Relaxed point defects in C2B5N5 (Pmma)

Each is one defect in a periodic cell, named by the atoms that it adds and removes. Nearby atoms may have rearranged, and its site needn't be the most stable one. Unless it was free, the lattice is the bulk crystal's, which may come from another functional.

One C vacancy (B120C47N120, charge +2), loosely relaxed in r2SCAN+rVV10:
287
Lattice="-6.572 0 8.6348 -6.572 0 -8.6348 0 -22.4636 0" pbc="T T T"
B -4.93 -18.745 -6.465
B -4.927 -16.246 -6.457
B -4.927 -13.741 -6.455
B -4.929 -11.234 -6.455
B -4.928 -8.726 -6.454
C -8.21 -21.247 -6.435
B -4.925 -6.216 -6.448
B -4.919 -3.708 -6.433
C -8.212 -1.22 -6.437
N -8.203 -20.01 -5.772
N -8.208 -17.496 -5.778
N -8.211 -14.987 -5.777
N -8.212 -12.484 -5.776
N -8.213 -9.981 -5.777
N -8.213 -7.478 -5.777
N -8.212 -4.97 -5.779
N -8.208 -2.455 -5.775
C -8.206 -0.001 -5.692
C -4.921 -1.121 -5.095
N -4.925 -18.824 -5.028
N -4.927 -16.277 -5.019
N -4.928 -13.754 -5.017
N -4.929 -11.238 -5.016
N -4.929 -8.727 -5.015
N -4.926 -6.216 -5.01
N -4.924 -3.702 -5.004
C -4.916 -22.452 -4.327
B -8.208 -19.968 -4.322
B -4.924 -20.016 -4.28
B -8.216 -17.469 -4.338
B -4.927 -17.519 -4.297
B -8.217 -14.976 -4.337
B -4.929 -15.004 -4.3
B -8.216 -12.48 -4.337
B -4.93 -12.492 -4.299
B -8.216 -9.983 -4.337
B -4.931 -9.984 -4.297
B -8.216 -7.488 -4.337
B -4.929 -7.479 -4.294
B -8.215 -4.995 -4.339
B -4.926 -4.974 -4.29
B -8.212 -2.498 -4.323
B -4.926 -2.458 -4.297
C -8.198 -0.003 -4.238
N -8.209 -18.719 -3.621
N -8.217 -16.23 -3.618
N -8.218 -13.732 -3.618
N -8.217 -11.232 -3.618
N -8.217 -8.733 -3.618
N -8.216 -6.235 -3.619
N -8.212 -3.745 -3.623
C -8.191 -21.252 -3.53
C -8.201 -1.215 -3.531
C -4.928 -22.443 -2.925
N -4.932 -20.056 -2.868
N -4.93 -17.526 -2.868
N -4.931 -15.004 -2.864
N -4.932 -12.491 -2.861
N -4.932 -9.982 -2.859
N -4.931 -7.472 -2.856
N -4.927 -4.958 -2.854
N -4.922 -2.435 -2.855
C -4.931 -21.255 -2.154
B -8.214 -18.743 -2.186
B -8.22 -16.235 -2.178
B -8.219 -13.732 -2.178
B -8.219 -11.232 -2.178
B -8.218 -8.732 -2.178
B -8.216 -6.23 -2.179
B -8.212 -3.724 -2.188
C -4.92 -1.229 -2.185
C -8.199 -21.247 -2.117
C -1.665 -21.246 -2.117
B -4.932 -18.755 -2.137
B -11.504 -16.232 -2.142
B -4.93 -16.248 -2.146
B -11.503 -13.732 -2.14
B -4.931 -13.74 -2.143
B -11.503 -11.23 -2.136
B -4.932 -11.235 -2.141
B -11.503 -8.728 -2.133
B -4.932 -8.731 -2.138
B -11.501 -6.222 -2.131
B -4.929 -6.227 -2.135
B -11.499 -3.712 -2.123
B -4.925 -3.724 -2.123
C -8.202 -1.22 -2.119
C -1.657 -1.221 -2.119
N -8.206 -20.011 -1.455
N -1.661 -20.01 -1.455
N -8.218 -17.496 -1.46
N -1.646 -17.495 -1.46
N -8.22 -14.988 -1.46
N -1.641 -14.987 -1.459
N -8.219 -12.484 -1.46
N -1.642 -12.484 -1.459
N -8.219 -9.981 -1.46
N -1.643 -9.981 -1.459
N -8.218 -7.477 -1.46
N -1.644 -7.478 -1.459
N -8.214 -4.969 -1.461
N -1.644 -4.97 -1.461
N -8.205 -2.454 -1.457
N -1.653 -2.455 -1.458
C -8.202 -0.001 -1.374
C -1.66 0 -1.375
C -4.933 -21.253 -0.771
C -11.508 -21.246 -0.807
C -11.505 -1.199 -0.787
C -4.924 -1.213 -0.779
N -11.502 -18.715 -0.708
N -4.932 -18.733 -0.707
N -11.503 -16.233 -0.698
N -4.93 -16.24 -0.709
N -11.503 -13.736 -0.698
N -4.93 -13.738 -0.705
N -11.503 -11.232 -0.695
N -4.931 -11.234 -0.701
N -11.503 -8.726 -0.692
N -4.931 -8.73 -0.698
N -11.5 -6.221 -0.688
N -4.929 -6.231 -0.697
N -11.497 -3.725 -0.682
N -4.926 -3.744 -0.693
C -11.509 -22.448 -0.102
C -4.929 -0.01 -0.062
B -11.5 -19.964 -0.048
B -8.213 -19.969 -0.004
B -4.933 -19.966 0.015
B -1.651 -19.968 -0.005
B -11.502 -17.471 0.011
B -8.219 -17.47 -0.021
B -4.93 -17.476 0.013
B -1.642 -17.469 -0.021
B -11.502 -14.979 0.02
B -8.217 -14.977 -0.02
B -4.929 -14.982 0.013
B -1.64 -14.976 -0.02
B -11.502 -12.482 0.022
B -8.216 -12.48 -0.02
B -4.929 -12.483 0.016
B -1.64 -12.48 -0.02
B -11.502 -9.981 0.024
B -8.216 -9.984 -0.02
B -4.93 -9.983 0.02
B -1.641 -9.984 -0.02
B -11.501 -7.478 0.027
B -8.214 -7.488 -0.02
B -4.929 -7.486 0.023
B -1.643 -7.488 -0.02
B -11.496 -4.981 0.03
B -8.211 -4.995 -0.022
B -4.926 -4.996 0.029
B -1.643 -4.996 -0.022
B -11.496 -2.476 0.002
B -8.206 -2.498 -0.006
B -4.926 -2.502 0.011
B -1.649 -2.498 -0.006
C -8.208 -0.003 0.081
C -1.651 -0.001 0.08
N -8.223 -18.72 0.696
N -1.638 -18.719 0.696
N -8.219 -16.23 0.699
N -1.637 -16.229 0.699
N -8.216 -13.732 0.699
N -1.639 -13.732 0.7
N -8.215 -11.233 0.699
N -1.64 -11.233 0.7
N -8.214 -8.733 0.699
N -1.641 -8.733 0.7
N -8.212 -6.235 0.698
N -1.641 -6.235 0.699
N -8.211 -3.746 0.695
N -1.64 -3.745 0.695
C -8.213 -21.253 0.788
C -1.648 -21.252 0.787
C -8.209 -1.215 0.788
C -1.645 -1.214 0.787
C -11.497 -22.445 1.378
N -11.501 -20.022 1.448
C -4.931 -0.004 1.377
N -4.932 -20.009 1.456
N -11.501 -17.515 1.46
N -4.929 -17.497 1.451
N -11.499 -15.002 1.463
N -4.926 -14.99 1.452
N -11.5 -12.49 1.463
N -4.927 -12.484 1.456
N -11.5 -9.978 1.464
N -4.928 -9.98 1.46
N -11.499 -7.464 1.467
N -4.927 -7.476 1.463
N -4.925 -4.967 1.467
N -11.494 -4.945 1.473
N -4.926 -2.455 1.459
N -11.487 -2.414 1.477
C -11.521 -21.226 1.994
C -4.933 -21.245 2.117
B -8.217 -18.743 2.132
B -1.642 -18.742 2.131
B -8.216 -16.234 2.139
B -1.64 -16.234 2.139
B -8.213 -13.731 2.139
B -1.64 -13.731 2.139
B -8.213 -11.232 2.139
B -1.64 -11.232 2.139
B -8.212 -8.733 2.138
B -1.641 -8.732 2.139
B -8.21 -6.231 2.138
B -1.642 -6.231 2.138
B -8.208 -3.725 2.131
B -1.643 -3.724 2.13
C -11.488 -1.207 2.12
C -4.929 -1.225 2.121
C -8.219 -21.248 2.201
B -4.931 -18.739 2.181
B -4.928 -16.235 2.172
B -4.926 -13.733 2.174
B -4.927 -11.232 2.178
B -4.927 -8.731 2.183
B -4.925 -6.229 2.184
B -4.925 -3.724 2.195
C -8.212 -1.221 2.199
N -8.227 -20.011 2.863
N -8.221 -17.496 2.857
N -8.215 -14.987 2.858
N -8.213 -12.484 2.858
N -8.213 -9.981 2.858
N -8.212 -7.478 2.858
N -8.21 -4.97 2.856
N -8.214 -2.456 2.861
C -8.218 -0.002 2.944
C -4.936 -21.248 3.523
C -4.931 -1.211 3.53
N -4.932 -18.716 3.614
N -4.929 -16.229 3.613
N -4.927 -13.732 3.615
N -4.928 -11.231 3.619
N -4.927 -8.729 3.623
N -4.926 -6.231 3.625
N -4.925 -3.744 3.63
C -4.935 0.002 4.23
B -8.227 -19.967 4.314
B -4.935 -19.964 4.311
B -8.216 -17.469 4.297
B -4.932 -17.468 4.33
B -8.213 -14.976 4.298
B -4.929 -14.975 4.333
B -8.213 -12.48 4.297
B -4.929 -12.48 4.337
B -8.214 -9.984 4.298
B -4.929 -9.981 4.34
B -8.213 -7.489 4.297
B -4.928 -7.483 4.345
B -8.211 -4.997 4.295
B -4.926 -4.993 4.348
B -8.213 -2.499 4.312
B -4.928 -2.493 4.321
C -8.231 -0.003 4.397
N -8.228 -18.718 5.013
N -8.216 -16.229 5.016
N -8.214 -13.731 5.017
N -8.214 -11.232 5.017
N -8.215 -8.733 5.017
N -8.214 -6.236 5.016
N -8.214 -3.747 5.012
C -8.244 -21.252 5.105
C -8.226 -1.215 5.104
C -4.934 -22.461 5.681
N -4.936 -20.007 5.762
N -4.934 -17.49 5.771
N -4.931 -14.988 5.775
N -4.931 -12.483 5.778
N -4.931 -9.978 5.782
N -4.93 -7.471 5.786
N -4.928 -4.958 5.79
N -4.928 -2.445 5.776
C -4.935 -21.243 6.412
B -8.224 -18.742 6.449
B -8.217 -3.725 6.447
C -4.931 -1.213 6.429
B -4.934 -18.737 6.484
B -8.215 -16.234 6.456
B -8.214 -13.731 6.456
B -8.214 -11.232 6.457
B -8.215 -8.733 6.456
B -8.215 -6.231 6.456

One C vacancy (B120C47N120, charge -2), loosely relaxed in r2SCAN+rVV10:
287
Lattice="-6.572 0 8.6348 -6.572 0 -8.6348 0 -22.4636 0" pbc="T T T"
B -8.2 -18.749 -6.487
B -8.21 -16.242 -6.479
B -4.93 -11.237 -6.475
B -4.93 -8.716 -6.468
B -4.927 -6.188 -6.458
C -8.195 -21.246 -6.418
B -4.925 -3.651 -6.442
C -8.194 -1.207 -6.419
N -8.2 -20.007 -5.756
N -8.207 -17.492 -5.762
N -8.211 -14.983 -5.76
N -8.213 -12.48 -5.759
N -8.215 -9.977 -5.759
N -8.217 -7.474 -5.758
N -8.214 -4.965 -5.759
N -8.201 -2.45 -5.754
C -8.192 -22.459 -5.673
B -4.926 -20.87 -5.051
N -4.923 -18.967 -5.128
C -4.926 -1.053 -5.075
N -4.925 -16.351 -5.047
N -4.928 -13.787 -5.041
N -4.931 -11.252 -5.036
N -4.931 -8.729 -5.028
N -4.928 -6.203 -5.019
N -4.925 -3.673 -5.007
B -4.927 -17.719 -4.36
C -4.93 -22.266 -4.323
B -8.174 -19.971 -4.306
B -8.195 -17.478 -4.322
B -4.929 -15.084 -4.338
B -8.206 -14.983 -4.32
B -8.212 -12.481 -4.319
B -4.931 -12.526 -4.328
B -8.215 -9.978 -4.318
B -4.933 -9.992 -4.318
B -8.217 -7.476 -4.318
B -4.931 -7.464 -4.314
B -8.213 -4.979 -4.319
B -4.927 -4.931 -4.306
B -8.201 -2.482 -4.305
B -4.925 -2.381 -4.309
C -8.195 -22.458 -4.219
N -8.198 -18.716 -3.606
N -8.205 -16.226 -3.602
N -8.211 -13.728 -3.601
N -8.215 -11.228 -3.601
N -8.218 -8.729 -3.6
N -8.218 -6.231 -3.6
N -8.212 -3.74 -3.602
C -8.194 -21.249 -3.511
C -8.203 -1.206 -3.511
C -4.931 -22.436 -2.891
N -4.934 -17.59 -2.9
N -4.931 -15.046 -2.896
N -4.932 -12.515 -2.889
N -4.934 -9.991 -2.878
N -4.933 -7.47 -2.874
N -4.93 -4.95 -2.865
N -4.929 -2.425 -2.856
N -4.944 -20.085 -2.801
B -8.186 -18.75 -2.172
B -1.674 -18.75 -2.172
B -4.932 -16.329 -2.198
B -8.199 -16.243 -2.162
B -1.66 -16.242 -2.163
B -4.931 -13.786 -2.183
B -8.21 -13.736 -2.161
B -1.65 -13.736 -2.161
B -4.933 -11.256 -2.172
B -8.216 -11.23 -2.16
B -1.647 -11.23 -2.16
B -8.218 -8.723 -2.159
B -4.933 -8.729 -2.162
B -1.647 -8.724 -2.159
B -8.217 -6.216 -2.159
B -4.931 -6.208 -2.153
B -1.646 -6.216 -2.159
B -8.213 -3.705 -2.167
C -4.931 -1.185 -2.18
C -8.199 -21.246 -2.102
C -4.938 -21.226 -2.122
C -1.658 -21.246 -2.102
B -4.938 -18.851 -2.142
B -11.506 -8.72 -2.149
B -11.503 -6.211 -2.136
B -11.501 -3.699 -2.116
B -4.929 -3.687 -2.138
C -8.208 -1.207 -2.101
C -1.648 -1.207 -2.101
C -8.209 -22.46 -1.355
C -1.648 -22.46 -1.355
N -8.202 -20.007 -1.438
N -1.658 -20.007 -1.438
N -8.196 -17.492 -1.444
N -1.663 -17.492 -1.444
N -8.207 -14.984 -1.443
N -1.652 -14.983 -1.443
N -8.214 -12.48 -1.442
N -1.648 -12.48 -1.442
N -8.218 -9.977 -1.442
N -1.648 -9.977 -1.441
N -8.219 -7.473 -1.441
N -1.648 -7.474 -1.441
N -8.217 -4.965 -1.442
N -1.646 -4.965 -1.441
N -8.215 -2.449 -1.436
N -1.643 -2.45 -1.436
C -11.496 -21.236 -0.833
N -11.491 -18.682 -0.767
C -11.499 -1.18 -0.776
C -4.931 -1.216 -0.762
C -4.936 -21.268 -0.711
N -4.935 -18.743 -0.682
N -4.931 -16.264 -0.739
N -11.494 -16.207 -0.738
N -4.93 -13.757 -0.739
N -11.499 -13.723 -0.721
N -11.503 -11.225 -0.714
N -4.932 -11.246 -0.73
N -11.505 -8.72 -0.706
N -4.932 -8.735 -0.72
N -11.503 -6.217 -0.696
N -4.931 -6.231 -0.711
N -11.501 -3.717 -0.68
N -4.93 -3.742 -0.698
C -11.497 -22.419 -0.075
B -11.493 -19.943 -0.09
B -8.208 -19.972 0.011
B -4.934 -19.983 0.034
B -1.648 -19.971 0.011
B -11.492 -17.462 -0.027
B -8.202 -17.478 -0.005
B -4.931 -17.504 0.003
B -1.653 -17.478 -0.005
B -11.496 -14.979 -0.001
B -8.207 -14.983 -0.003
B -4.93 -15.015 -0.026
B -1.649 -14.983 -0.002
B -11.501 -12.481 0.004
B -8.213 -12.481 -0.002
B -4.93 -12.504 -0.02
B -1.646 -12.482 -0.002
B -11.504 -9.974 0.007
B -8.216 -9.978 -0.001
B -4.932 -9.991 -0.009
B -1.646 -9.979 -0.001
B -11.503 -7.465 0.017
B -8.216 -7.476 -0.001
B -4.931 -7.48 0.002
B -1.647 -7.476 0
B -11.501 -4.957 0.028
B -8.215 -4.979 -0.002
B -4.929 -4.979 0.014
B -1.646 -4.979 -0.001
B -8.217 -2.482 0.014
B -4.93 -2.484 0.013
B -1.639 -2.482 0.014
B -11.498 -2.447 0.032
C -4.933 -0.016 -0.037
C -8.216 -22.459 0.098
C -1.638 -22.459 0.098
N -8.208 -18.715 0.713
N -1.646 -18.715 0.712
N -8.205 -16.226 0.715
N -1.648 -16.226 0.715
N -8.21 -13.728 0.716
N -1.645 -13.728 0.716
N -8.215 -11.228 0.716
N -1.645 -11.229 0.717
N -8.216 -8.729 0.717
N -1.646 -8.729 0.717
N -8.214 -6.231 0.717
N -1.647 -6.231 0.718
N -8.215 -3.741 0.715
N -1.642 -3.741 0.715
C -8.218 -21.249 0.807
C -1.636 -21.249 0.806
C -8.223 -1.206 0.807
C -1.63 -1.206 0.806
N -11.493 -19.955 1.309
C -11.497 -22.376 1.383
N -11.491 -17.492 1.401
N -4.928 -17.499 1.449
N -11.495 -15.002 1.439
N -4.927 -14.994 1.422
N -11.5 -12.489 1.445
N -4.929 -12.489 1.424
N -11.502 -9.975 1.449
N -4.93 -9.985 1.434
N -4.929 -7.48 1.446
C -4.931 -0.01 1.405
N -4.931 -20.015 1.481
N -11.501 -7.457 1.457
N -4.928 -4.969 1.459
N -11.498 -4.931 1.466
N -4.929 -2.458 1.469
N -11.497 -2.39 1.479
C -4.931 -21.253 2.138
C -11.496 -21.114 2.071
B -11.492 -18.762 2.114
B -8.225 -18.749 2.148
B -4.927 -16.245 2.149
B -4.928 -13.744 2.14
B -4.93 -11.238 2.149
C -4.929 -1.22 2.14
C -11.497 -1.114 2.147
C -8.231 -21.246 2.217
B -4.928 -18.752 2.181
B -11.494 -16.279 2.152
B -8.214 -16.242 2.156
B -11.498 -13.759 2.155
B -8.213 -13.736 2.157
B -1.64 -13.736 2.157
B -8.215 -11.23 2.157
B -1.642 -11.23 2.158
B -8.215 -8.724 2.158
B -4.931 -8.731 2.159
B -1.644 -8.724 2.158
B -8.213 -6.216 2.158
B -4.928 -6.221 2.17
B -1.644 -6.216 2.158
B -8.219 -3.705 2.151
B -4.928 -3.712 2.191
B -1.636 -3.705 2.151
C -8.231 -1.207 2.217
N -8.225 -20.007 2.879
N -8.216 -17.491 2.873
N -8.212 -14.983 2.874
N -8.214 -12.479 2.875
N -8.215 -9.977 2.876
N -8.213 -7.474 2.876
N -8.213 -4.965 2.876
N -8.223 -2.45 2.881
C -8.233 -22.459 2.962
C -4.929 -21.256 3.54
C -4.929 -1.216 3.546
N -4.927 -18.709 3.61
N -4.926 -16.217 3.589
N -4.929 -13.725 3.584
N -4.931 -11.229 3.593
N -4.931 -8.73 3.602
N -4.929 -6.234 3.613
N -4.927 -3.745 3.629
C -4.928 -0.002 4.245
B -8.255 -19.97 4.329
B -4.927 -19.966 4.308
B -8.234 -17.478 4.313
B -4.926 -17.464 4.309
B -8.22 -14.982 4.315
B -4.927 -14.974 4.305
B -8.217 -12.481 4.315
B -4.93 -12.481 4.31
B -8.217 -9.978 4.316
B -4.932 -9.98 4.318
B -8.215 -7.476 4.317
B -4.931 -7.479 4.329
B -8.216 -4.979 4.315
B -4.929 -4.983 4.341
B -8.225 -2.482 4.331
B -4.928 -2.488 4.337
C -8.232 -22.458 4.416
N -8.234 -18.715 5.029
N -8.224 -16.225 5.032
N -8.218 -13.728 5.033
N -8.218 -11.228 5.034
N -8.217 -8.729 5.035
N -8.215 -6.231 5.035
N -8.216 -3.741 5.033
C -8.235 -21.249 5.124
C -8.223 -1.206 5.124
N -4.925 -19.996 5.745
N -4.924 -17.468 5.739
N -4.927 -14.969 5.745
C -4.927 0.001 5.689
N -4.931 -12.474 5.753
N -4.934 -9.974 5.761
N -4.933 -7.469 5.772
N -4.93 -4.961 5.783
N -4.928 -2.449 5.786
C -4.926 -21.24 6.406
C -4.927 -1.201 6.449
B -4.923 -18.726 6.453
B -4.924 -16.223 6.463
B -4.929 -13.727 6.473
B -4.932 -11.226 6.479
B -8.218 -3.706 6.468

One C vacancy (B120C47N120, charge +1, atomic moments summing to 0.7 μB), loosely relaxed in r2SCAN+rVV10:
287
Lattice="-6.572 0 8.6348 -6.572 0 -8.6348 0 -22.4636 0" pbc="T T T"
B -4.935 -18.798 -6.457
B -4.926 -16.28 -6.451
C -8.221 -21.25 -6.438
B -4.926 -13.757 -6.45
B -4.928 -11.237 -6.448
B -4.928 -8.717 -6.445
B -4.924 -6.191 -6.44
B -4.919 -3.66 -6.42
C -8.218 -1.218 -6.439
N -8.215 -20.012 -5.775
N -8.214 -17.497 -5.779
N -8.212 -14.988 -5.779
N -8.212 -12.485 -5.779
N -8.212 -9.982 -5.78
N -8.212 -7.479 -5.779
N -8.212 -4.97 -5.781
N -8.213 -2.454 -5.776
C -8.216 -0.002 -5.694
C -4.919 -0.991 -5.062
N -4.924 -18.956 -5.016
N -4.925 -16.337 -5.014
N -4.926 -13.78 -5.012
N -4.929 -11.245 -5.009
N -4.928 -8.717 -5.006
N -4.924 -6.187 -5.002
N -4.919 -3.645 -4.991
C -4.92 -22.229 -4.284
B -4.921 -20.259 -4.256
B -8.214 -19.971 -4.325
B -4.925 -17.623 -4.305
B -8.218 -17.474 -4.34
B -4.927 -15.051 -4.305
B -8.217 -14.98 -4.339
B -8.216 -12.483 -4.339
B -4.929 -12.511 -4.3
B -8.216 -9.984 -4.34
B -4.93 -9.983 -4.295
B -8.215 -7.486 -4.34
B -4.928 -7.457 -4.292
B -8.213 -4.993 -4.341
B -4.923 -4.927 -4.288
B -8.211 -2.496 -4.325
B -4.918 -2.362 -4.299
C -8.207 -0.002 -4.24
N -8.216 -18.721 -3.624
N -8.218 -16.23 -3.62
N -8.218 -13.733 -3.62
N -8.218 -11.233 -3.621
N -8.217 -8.734 -3.621
N -8.215 -6.236 -3.621
N -8.211 -3.746 -3.624
C -8.201 -21.254 -3.532
C -8.206 -1.214 -3.533
C -4.926 -22.433 -2.881
N -4.928 -17.557 -2.87
N -4.929 -15.027 -2.868
N -4.931 -12.504 -2.862
N -4.932 -9.984 -2.856
N -4.93 -7.464 -2.853
N -4.925 -4.94 -2.851
N -4.928 -20.071 -2.826
N -4.922 -2.409 -2.849
B -8.215 -18.747 -2.188
B -4.929 -16.278 -2.155
B -8.219 -16.239 -2.18
B -8.219 -13.735 -2.181
B -8.219 -11.233 -2.181
B -8.218 -8.732 -2.181
B -8.215 -6.228 -2.181
B -8.209 -3.72 -2.189
C -4.926 -1.208 -2.164
C -4.929 -21.255 -2.1
C -8.204 -21.25 -2.119
C -1.663 -21.249 -2.119
B -4.93 -18.783 -2.128
B -11.504 -16.233 -2.14
B -4.93 -13.76 -2.149
B -11.503 -13.732 -2.132
B -11.503 -11.229 -2.129
B -4.932 -11.243 -2.143
B -11.502 -8.723 -2.125
B -4.932 -8.727 -2.139
B -11.499 -6.216 -2.119
B -4.928 -6.211 -2.136
B -11.497 -3.709 -2.115
B -4.924 -3.698 -2.123
C -8.203 -1.219 -2.121
C -1.655 -1.22 -2.122
N -8.209 -20.012 -1.458
N -1.66 -20.011 -1.458
N -8.217 -17.497 -1.462
N -1.648 -17.496 -1.462
N -8.219 -14.988 -1.461
N -1.642 -14.988 -1.462
N -8.219 -12.485 -1.462
N -1.642 -12.484 -1.462
N -8.219 -9.982 -1.463
N -1.643 -9.982 -1.462
N -8.217 -7.478 -1.462
N -1.643 -7.479 -1.462
N -8.212 -4.97 -1.463
N -1.643 -4.971 -1.462
N -8.205 -2.454 -1.458
N -1.651 -2.455 -1.458
C -8.203 -0.002 -1.377
C -1.66 -0.001 -1.378
C -11.511 -21.243 -0.846
C -11.499 -1.205 -0.814
C -4.929 -1.213 -0.757
C -4.934 -21.254 -0.725
N -11.505 -18.701 -0.741
N -4.933 -18.736 -0.692
N -11.503 -16.236 -0.695
N -4.93 -16.249 -0.714
N -11.503 -13.738 -0.689
N -4.93 -13.746 -0.709
N -11.503 -11.23 -0.687
N -4.931 -11.239 -0.702
N -11.503 -8.72 -0.683
N -4.931 -8.731 -0.698
N -11.499 -6.212 -0.676
N -4.928 -6.229 -0.697
N -11.496 -3.713 -0.672
N -4.925 -3.737 -0.69
C -11.507 -22.45 -0.147
B -11.513 -19.955 -0.095
B -8.212 -19.972 -0.008
B -4.934 -19.965 0.037
B -1.656 -19.971 -0.008
B -11.504 -17.483 0.016
B -8.217 -17.474 -0.023
B -4.931 -17.483 0.016
B -1.645 -17.474 -0.023
B -11.501 -14.989 0.028
B -8.216 -14.98 -0.022
B -4.929 -14.993 0.007
B -1.64 -14.98 -0.022
B -11.502 -12.485 0.03
B -8.216 -12.483 -0.022
B -4.929 -12.49 0.014
B -1.64 -12.483 -0.022
B -11.502 -9.977 0.032
B -8.216 -9.984 -0.023
B -4.93 -9.986 0.019
B -1.641 -9.984 -0.022
B -11.5 -7.468 0.038
B -8.214 -7.486 -0.022
B -4.928 -7.483 0.022
B -1.642 -7.487 -0.022
B -11.496 -4.962 0.044
B -8.209 -4.993 -0.024
B -4.925 -4.988 0.025
B -1.643 -4.993 -0.023
B -11.495 -2.454 0.019
B -8.205 -2.496 -0.007
B -4.926 -2.497 0.023
B -1.649 -2.495 -0.007
C -4.932 -0.016 -0.037
C -8.207 -0.003 0.078
C -1.655 -0.002 0.077
N -8.219 -18.722 0.694
N -1.645 -18.721 0.694
N -8.217 -16.231 0.697
N -1.64 -16.231 0.697
N -8.215 -13.733 0.697
N -1.638 -13.733 0.697
N -8.215 -11.233 0.696
N -1.64 -11.234 0.697
N -8.214 -8.734 0.696
N -1.64 -8.734 0.697
N -8.21 -6.236 0.696
N -1.641 -6.236 0.697
N -8.208 -3.747 0.694
N -1.642 -3.746 0.694
C -8.209 -21.254 0.786
C -1.656 -21.253 0.785
C -8.207 -1.214 0.785
C -1.649 -1.213 0.785
C -11.512 -22.432 1.303
N -11.524 -20.002 1.358
N -4.927 -14.989 1.449
C -4.933 -0.007 1.395
N -4.934 -20.006 1.472
N -11.502 -17.541 1.469
N -4.93 -17.496 1.454
N -11.498 -15.018 1.471
N -11.5 -12.496 1.471
N -4.927 -12.486 1.455
N -11.501 -9.976 1.472
N -4.927 -9.982 1.461
N -11.498 -7.453 1.478
N -4.926 -7.477 1.464
N -4.923 -4.97 1.465
N -11.493 -4.919 1.487
N -4.926 -2.459 1.469
N -11.493 -2.369 1.498
C -11.531 -21.208 1.895
C -4.934 -21.246 2.128
B -8.215 -18.747 2.13
B -1.648 -18.746 2.129
B -8.214 -16.238 2.137
B -1.642 -16.238 2.137
B -8.213 -13.735 2.137
B -1.64 -13.735 2.137
B -8.213 -11.233 2.136
B -1.64 -11.233 2.136
B -8.212 -8.732 2.136
B -1.64 -8.732 2.136
B -8.209 -6.229 2.136
B -1.641 -6.229 2.136
B -8.206 -3.721 2.129
B -1.643 -3.72 2.129
C -4.93 -1.227 2.129
C -11.499 -1.128 2.135
C -8.213 -21.251 2.198
B -4.932 -18.738 2.188
B -4.929 -16.235 2.169
B -4.927 -13.736 2.174
B -4.927 -11.234 2.179
B -4.927 -8.731 2.183
B -4.924 -6.227 2.186
B -4.924 -3.726 2.197
C -8.208 -1.219 2.197
N -8.218 -20.012 2.86
N -8.216 -17.497 2.855
N -8.213 -14.988 2.856
N -8.213 -12.484 2.855
N -8.213 -9.982 2.855
N -8.211 -7.48 2.855
N -8.207 -4.971 2.854
N -8.209 -2.456 2.86
C -8.211 -0.003 2.941
C -4.936 -21.253 3.527
C -4.93 -1.221 3.533
N -4.933 -18.708 3.616
N -4.93 -16.22 3.608
N -4.927 -13.729 3.616
N -4.927 -11.23 3.622
N -4.926 -8.73 3.626
N -4.924 -6.234 3.629
N -4.923 -3.748 3.63
C -4.933 -0.006 4.226
B -8.223 -19.971 4.311
B -4.935 -19.963 4.301
B -8.215 -17.473 4.295
B -4.932 -17.46 4.326
B -8.213 -14.979 4.296
B -4.929 -14.974 4.335
B -8.213 -12.482 4.295
B -4.929 -12.479 4.341
B -8.214 -9.984 4.295
B -4.928 -9.981 4.346
B -8.213 -7.487 4.295
B -4.926 -7.483 4.349
B -8.21 -4.994 4.294
B -8.211 -2.497 4.311
B -4.926 -2.499 4.325
B -4.924 -4.991 4.352
C -8.222 -0.003 4.395
N -8.222 -18.72 5.011
N -8.215 -16.23 5.014
N -8.214 -13.732 5.014
N -8.214 -11.233 5.014
N -8.215 -8.734 5.014
N -8.213 -6.237 5.014
N -8.212 -3.748 5.011
C -8.236 -21.254 5.102
C -8.22 -1.215 5.102
N -4.936 -20.001 5.742
C -4.933 0.001 5.667
N -4.933 -17.48 5.761
N -4.931 -14.982 5.779
N -4.931 -12.481 5.784
N -4.931 -9.976 5.788
N -4.929 -7.468 5.792
N -4.926 -4.961 5.794
N -4.926 -2.454 5.774
C -4.936 -21.241 6.387
B -8.224 -18.745 6.446
B -8.217 -3.722 6.446
C -4.928 -1.215 6.413
B -4.934 -18.732 6.464
B -8.216 -16.238 6.454
B -8.214 -13.734 6.454
B -8.214 -11.233 6.454
B -8.215 -8.732 6.454
B -8.214 -6.229 6.454
